Relaxed crystal structures

LaLuV2O6 (Pmn21), relaxed in r2SCAN+U:
{"group": "Pmn2_1", "cell": {"a": 7.636, "b": 5.624, "c": 5.399}, "sites": [["La", "2a", 0, 0.7984, 0.988], ["Lu", "2a", 0, 0.3169, 0.5272], ["V", "4b", 0.7481, 0.7512, 0.5007], ["O", "2a", 0, 0.2274, 0.1248], ["O", "2a", 0, 0.7102, 0.4199], ["O", "4b", 0.8077, 0.0531, 0.6819], ["O", "4b", 0.1983, 0.524, 0.7893]]}

CdV2O6 (Pbcn), relaxed in r2SCAN+U:
{"group": "Pbcn", "cell": {"a": 14.15, "b": 5.752, "c": 4.894}, "sites": [["Cd", "4c", 0, 0.2181, 0.25], ["V", "8d", 0.1668, 0.3128, 0.7721], ["O", "8d", 0.1055, 0.4224, 0.4826], ["O", "8d", 0.0905, 0.1172, 0.8842], ["O", "8d", 0.2535, 0.1509, 0.6031]]}

LaVO2F (Pnma), relaxed in r2SCAN+U:
{"group": "Pnma", "cell": {"a": 5.828, "b": 7.884, "c": 5.776}, "sites": [["La", "4c", 0.045, 0.25, 0.9563], ["V", "4b", 0, 0, 0.5], ["F", "4c", 0.473, 0.25, 0.1171], ["O", "8d", 0.2844, 0.0599, 0.715]]}

LaLuV2O6 (P21), relaxed in r2SCAN+U:
{"group": "P2_1", "cell": {"a": 5.344, "b": 5.575, "c": 7.8, "beta": 90}, "sites": [["La", "2a", 0.2392, 0, 0.4984], ["Lu", "2a", 0.2668, 0.8823, 0.9979], ["V", "2a", 0.244, 0.4508, 0.2398], ["V", "2a", 0.2466, 0.4499, 0.7601], ["O", "2a", 0.0457, 0.7552, 0.2902], ["O", "2a", 0.058, 0.7509, 0.7159], ["O", "2a", 0.1278, 0.4984, 0.0043], ["O", "2a", 0.3245, 0.4337, 0.4933], ["O", "2a", 0.4516, 0.1453, 0.1786], ["O", "2a", 0.4529, 0.1491, 0.8112]]}

SrThV2O6 (P21/m), relaxed in r2SCAN+U:
{"group": "P2_1/m", "cell": {"a": 5.637, "b": 7.785, "c": 5.513, "beta": 88.29}, "sites": [["Sr", "2e", 0.0429, 0.25, 0.9861], ["Th", "2e", 0.5469, 0.25, 0.5061], ["V", "2c", 0, 0, 0.5], ["V", "2b", 0.5, 0, 0], ["O", "2e", 0.4935, 0.25, 0.092], ["O", "2e", 0.9682, 0.25, 0.4289], ["O", "4f", 0.3033, 0.0421, 0.6985], ["O", "4f", 0.7776, 0.4598, 0.7781]]}

BaThV2O6 (P21/m), relaxed in r2SCAN+U:
{"group": "P2_1/m", "cell": {"a": 5.675, "b": 7.786, "c": 5.654, "beta": 88.11}, "sites": [["Ba", "2e", 0.0193, 0.25, 0.9871], ["Th", "2e", 0.5275, 0.25, 0.4912], ["V", "2c", 0, 0, 0.5], ["V", "2b", 0.5, 0, 0], ["O", "2e", 0.5294, 0.25, 0.0778], ["O", "2e", 0.9431, 0.25, 0.4525], ["O", "4f", 0.2975, 0.043, 0.7024], ["O", "4f", 0.7593, 0.4866, 0.7597]]}

BaSrTh2V4O12 (Pm), relaxed in r2SCAN+U:
{"group": "Pm", "cell": {"a": 5.659, "b": 7.789, "c": 5.586, "beta": 88.09}, "sites": [["Ba", "1a", 0.0257, 0, 0.9877], ["Sr", "1b", 0.9638, 0.5, 0.0123], ["Th", "1a", 0.5399, 0, 0.5022], ["Th", "1b", 0.461, 0.5, 0.4986], ["V", "2c", -0.001, 0.7466, 0.499], ["V", "2c", 0.4982, 0.7472, -0.0006], ["O", "1a", 0.509, 0, 0.088], ["O", "1a", 0.9585, 0, 0.4502], ["O", "1b", 0.4877, 0.5, 0.9118], ["O", "1b", 0.0418, 0.5, 0.5725], ["O", "2c", 0.3031, 0.7904, 0.6942], ["O", "2c", 0.7026, 0.7051, 0.2932], ["O", "2c", 0.764, 0.2266, 0.7663], ["O", "2c", 0.2267, 0.2875, 0.2282]]}

BaSrTh2V4O12 (Pm), relaxed in r2SCAN:
{"group": "Pm", "cell": {"a": 5.6, "b": 7.838, "c": 5.555, "beta": 87.82}, "sites": [["Ba", "1a", 0.0224, 0, 0.9879], ["Sr", "1b", 0.9686, 0.5, 0.0117], ["Th", "1a", 0.535, 0, 0.4961], ["Th", "1b", 0.4659, 0.5, 0.5035], ["V", "2c", 0.999, 0.7467, 0.4996], ["V", "2c", 0.4981, 0.7471, 0.9988], ["O", "1a", 0.5141, 0, 0.0814], ["O", "1a", 0.9551, 0, 0.4565], ["O", "1b", 0.4813, 0.5, 0.9202], ["O", "1b", 0.0419, 0.5, 0.5626], ["O", "2c", 0.3027, 0.7889, 0.6949], ["O", "2c", 0.7028, 0.7065, 0.2931], ["O", "2c", 0.766, 0.2351, 0.7681], ["O", "2c", 0.2265, 0.279, 0.2274]]}
